Relaxed structures from a DFT study of gaseous Pd(OH)2; name: dihydroxopalladium

They can include metastable forms and fragments. An ion may have rearranged or come apart. Learned potentials proposed many of the starting structures.

The neutral form of Pd(OH)2 (2 H, 2 O and 1 Pd atoms, triplet), relaxed in ωB97X-D3(BJ):
5
pbc="F F F"
Pd 0 0 0.001
O 1.809 0.341 0.425
H 2.457 -0.356 0.287
O -1.809 -0.341 -0.425
H -2.457 0.356 -0.288

The cation of Pd(OH)2 (2 H, 2 O and 1 Pd atoms, charge +1, quartet), relaxed in ωB97X-D3(BJ):
5
pbc="F F F"
Pd -0.007 -0.096 0.115
O 1.819 0.122 0.525
H 2.555 0.158 -0.116
O -1.84 -0.427 -0.17
H -2.527 0.243 -0.354

The anion of Pd(OH)2 (2 H, 2 O and 1 Pd atoms, charge -1, doublet), relaxed in ωB97X-D3(BJ):
5
pbc="F F F"
Pd -0.002 0 -0.003
O 1.316 -0.933 -1.153
H 2.19 -0.791 -0.778
O -1.315 0.935 1.152
H -2.19 0.789 0.782
